Relaxed structures: Fm-3m NaI(100) on Fd-3m Si(110)

6 cells of NaI(100) on 6 of Si(110), with [011] along [1-1-1]; the film is strained by +4.2% and −1.7% in the plane and −0.3% along its normal. The learned potential PET-MAD placed the film on the substrate, for up to three pairs of terminations. DFT then relaxed up to 6 Å on each side of the interface, with the rest of the substrate held and the rest of the film rigid, and the same atoms of each slab alone.

The interface (12 H, 36 I, 36 Na and 144 Si atoms), relaxed in r2SCAN+rVV10:
228
Lattice="7.6806 5.431 0 -7.6806 10.862 0 0 0 56" pbc="T T F"
H 0.008 2.223 7.279
H -1.909 4.58 7.279
H 1.932 4.58 7.279
H 5.772 4.58 7.279
H -3.832 7.654 7.279
H 0.008 7.654 7.279
H 3.848 7.654 7.279
H -5.749 10.012 7.279
H -1.909 10.011 7.279
H 1.932 10.011 7.279
H -3.832 13.085 7.279
H 0.008 13.085 7.279
Si 0.008 1.355 8.495
Si -1.913 5.451 8.494
Si 1.927 5.451 8.494
Si 5.768 5.451 8.494
Si -3.832 6.786 8.495
Si 0.008 6.786 8.495
Si 3.849 6.786 8.495
Si -5.753 10.882 8.494
Si -1.913 10.882 8.494
Si 1.928 10.882 8.494
Si -3.832 12.217 8.495
Si 0.008 12.217 8.495
Si 0.006 2.723 10.395
Si 3.846 2.723 10.395
Si -1.913 4.077 10.393
Si 1.927 4.077 10.393
Si 5.767 4.077 10.393
Si -3.834 8.154 10.395
Si 0.006 8.154 10.395
Si 3.846 8.154 10.395
Si -5.754 9.508 10.393
Si -1.914 9.508 10.393
Si 1.927 9.508 10.393
Si 0.006 13.585 10.395
Si 0.004 1.359 12.307
Si -1.918 5.435 12.309
Si 1.922 5.435 12.309
Si 5.763 5.435 12.309
Si -3.836 6.79 12.307
Si 0.004 6.79 12.307
Si 3.844 6.79 12.307
Si -5.758 10.866 12.309
Si -1.918 10.866 12.309
Si 1.922 10.866 12.309
Si -3.836 12.221 12.307
Si 0.004 12.221 12.307
Si 0 2.716 14.222
Si 3.84 2.716 14.222
Si -1.92 4.073 14.222
Si 1.92 4.073 14.222
Si 5.76 4.073 14.222
Si -3.84 8.147 14.222
Si 0 8.146 14.222
Si 3.84 8.146 14.222
Si -5.76 9.504 14.222
Si -1.92 9.504 14.222
Si 1.92 9.504 14.222
Si 0 13.578 14.222
Si 0 1.358 16.142
Si -1.92 5.431 16.142
Si 1.92 5.431 16.142
Si 5.76 5.431 16.142
Si -3.84 6.789 16.142
Si 0 6.789 16.142
Si 3.84 6.789 16.142
Si -5.76 10.862 16.142
Si -1.92 10.862 16.142
Si 1.92 10.862 16.142
Si -3.84 12.22 16.142
Si 0 12.22 16.142
Si 0 2.716 18.062
Si 3.84 2.715 18.062
Si -1.92 4.073 18.062
Si 1.92 4.073 18.062
Si 5.76 4.073 18.062
Si -3.84 8.147 18.062
Si 0 8.146 18.062
Si 3.84 8.146 18.062
Si -5.76 9.504 18.062
Si -1.92 9.504 18.062
Si 1.92 9.504 18.062
Si 0 13.578 18.062
Si 0 1.358 19.982
Si -1.92 5.431 19.982
Si 1.92 5.431 19.982
Si 5.76 5.431 19.982
Si -3.84 6.789 19.982
Si 0 6.789 19.982
Si 3.84 6.789 19.982
Si -5.76 10.862 19.982
Si -1.92 10.862 19.982
Si 1.92 10.862 19.982
Si -3.84 12.22 19.982
Si 0 12.22 19.982
Si 0 2.716 21.902
Si 3.84 2.715 21.902
Si -1.92 4.073 21.902
Si 1.92 4.073 21.902
Si 5.76 4.073 21.902
Si -3.84 8.147 21.902
Si 0 8.146 21.902
Si 3.84 8.146 21.902
Si -5.76 9.504 21.902
Si -1.92 9.504 21.902
Si 1.92 9.504 21.902
Si 0 13.578 21.902
Si 0 1.358 23.823
Si -1.92 5.431 23.823
Si 1.92 5.431 23.823
Si 5.76 5.431 23.823
Si -3.84 6.789 23.823
Si 0 6.789 23.823
Si 3.84 6.789 23.823
Si -5.76 10.862 23.823
Si -1.92 10.862 23.823
Si 1.92 10.862 23.823
Si -3.84 12.22 23.823
Si 0 12.22 23.823
Si -1.928 4.081 25.743
Si -3.839 8.155 25.74
Si 0.008 8.176 25.717
Si 3.837 8.155 25.745
Si -5.773 9.486 25.736
Si -1.917 9.509 25.742
Si -0.015 13.558 25.746
Si -1.939 14.911 25.732
Si -0.007 2.714 25.775
Si 3.82 2.704 25.758
Si 1.911 4.098 25.782
Si 1.929 9.533 25.764
Si -0.065 1.195 27.64
Si -0.044 6.801 27.644
Si 5.696 5.286 27.714
Si -1.947 5.437 27.655
Si 1.895 5.492 27.703
Si 3.866 6.749 27.669
Si -3.854 6.79 27.663
Si -5.759 10.825 27.676
Si -1.874 10.811 27.686
Si 1.896 10.897 27.685
Si -3.815 12.134 27.675
Si -0.017 12.262 27.699
Si -0.033 3.032 28.987
Si 3.916 3.063 29.122
Si 3.875 8.579 29.072
Si -0.058 8.55 29.158
Si -3.761 8.294 29.473
Si -5.899 9.291 29.461
Si 1.893 4.112 29.599
Si -1.871 4.268 29.717
Si 1.919 9.661 29.72
Si -0.093 13.375 29.75
Si -1.928 9.754 29.831
Si -1.841 14.982 29.774
I -5.996 10.686 31.681
I -3.874 7.027 31.826
Na 0.3 11.918 32.258
Na -0.661 5.889 32.422
Na 5.599 5.212 32.621
Na 3.178 8.825 32.708
Na 1.954 2.816 32.755
Na -2.97 9.973 32.763
I 2.538 5.813 32.888
I -1.285 2.809 32.993
I -2.64 12.985 32.977
I -0.018 8.982 33.077
I 0.663 12.417 35.808
I -3.336 9.646 35.923
I 1.864 2.394 35.968
I 5.736 5.146 35.984
Na 2.482 5.633 35.973
I -0.765 6.023 35.962
I 3.178 8.849 35.981
Na -2.593 12.853 36.023
Na -1.331 2.87 36.058
Na -3.89 6.521 36.082
Na -0.056 9.198 36.08
Na -6.494 10.119 36.052
Na 1.863 2.435 39.174
I -1.337 2.888 39.174
Na 5.703 5.151 39.174
I 2.503 5.603 39.174
Na -0.697 6.056 39.174
I -3.897 6.509 39.174
Na 3.143 8.771 39.174
I -0.057 9.224 39.174
Na -3.257 9.677 39.174
I -6.458 10.129 39.174
Na 0.583 12.392 39.174
I -2.617 12.845 39.174
I 1.863 2.435 42.355
Na -1.337 2.888 42.355
I 5.703 5.151 42.355
Na 2.503 5.603 42.355
I -0.697 6.056 42.355
Na -3.897 6.509 42.355
I 3.143 8.771 42.355
Na -0.057 9.224 42.355
I -3.257 9.677 42.355
Na -6.458 10.129 42.355
I 0.583 12.392 42.355
Na -2.617 12.845 42.355
I -1.332 2.888 45.499
I 2.509 5.603 45.499
I -3.892 6.508 45.499
I -0.051 9.224 45.499
I -6.452 10.129 45.499
I -2.612 12.845 45.499
Na 1.88 2.442 45.562
Na 5.72 5.157 45.562
Na -0.68 6.063 45.562
Na 3.16 8.778 45.562
Na -3.24 9.683 45.562
Na 0.6 12.399 45.562
Na -1.327 2.892 48.588
Na 2.514 5.607 48.588
Na -3.887 6.512 48.588
Na -0.046 9.228 48.588
Na -6.447 10.133 48.588
Na -2.607 12.849 48.588
I 1.873 2.436 48.758
I 5.713 5.151 48.758
I -0.687 6.056 48.758
I 3.153 8.772 48.758
I -3.247 9.677 48.758
I 0.593 12.393 48.758

The strained slab of Fm-3m NaI(100) alone (36 I and 36 Na atoms), relaxed in r2SCAN+rVV10:
72
Lattice="7.6806 5.431 0 -7.6806 10.862 0 0 0 30.24" pbc="T T F"
I -1.355 2.865 7.135
I 2.483 5.582 7.137
I -3.92 6.477 7.139
I -0.083 9.198 7.124
I -6.475 10.114 7.137
I -2.636 12.818 7.136
Na 1.846 2.429 7.304
Na 5.688 5.128 7.303
Na -0.718 6.036 7.302
Na 3.122 8.759 7.299
Na -3.283 9.654 7.3
Na 0.568 12.37 7.303
Na -1.36 2.864 10.32
Na 2.482 5.579 10.317
Na -3.92 6.484 10.319
Na -0.08 9.198 10.315
Na -6.479 10.103 10.316
Na -2.64 12.818 10.32
I 1.839 2.41 10.388
I 5.681 5.127 10.387
I -0.72 6.033 10.387
I 3.118 8.748 10.384
I -3.281 9.652 10.388
I 0.558 12.364 10.392
Na 1.834 2.41 13.532
I -1.366 2.863 13.532
Na 5.675 5.126 13.532
I 2.474 5.578 13.532
Na -0.726 6.031 13.532
I -3.926 6.483 13.532
Na 3.114 8.746 13.532
I -0.086 9.199 13.532
Na -3.286 9.652 13.532
I -6.486 10.104 13.532
Na 0.554 12.367 13.532
I -2.646 12.82 13.532
I 1.834 2.41 16.713
Na -1.366 2.863 16.713
I 5.675 5.126 16.713
Na 2.474 5.578 16.713
I -0.726 6.031 16.713
Na -3.926 6.483 16.713
I 3.114 8.746 16.713
Na -0.086 9.199 16.713
I -3.286 9.652 16.713
Na -6.486 10.104 16.713
I 0.554 12.367 16.713
Na -2.646 12.82 16.713
Na 1.851 2.417 19.92
I -1.36 2.863 19.857
Na 5.691 5.132 19.92
I 2.48 5.578 19.857
Na -0.709 6.037 19.92
I -3.921 6.483 19.857
Na 3.131 8.753 19.92
I -0.08 9.199 19.857
Na -3.269 9.658 19.92
I -6.481 10.104 19.857
Na 0.571 12.374 19.92
I -2.641 12.82 19.857
Na -1.355 2.867 22.945
Na 2.485 5.582 22.945
Na -3.916 6.487 22.945
Na -0.075 9.203 22.945
Na -6.476 10.108 22.945
Na -2.636 12.823 22.945
I 1.844 2.411 23.116
I 5.685 5.126 23.116
I -0.716 6.031 23.116
I 3.124 8.747 23.116
I -3.276 9.652 23.116
I 0.564 12.367 23.116
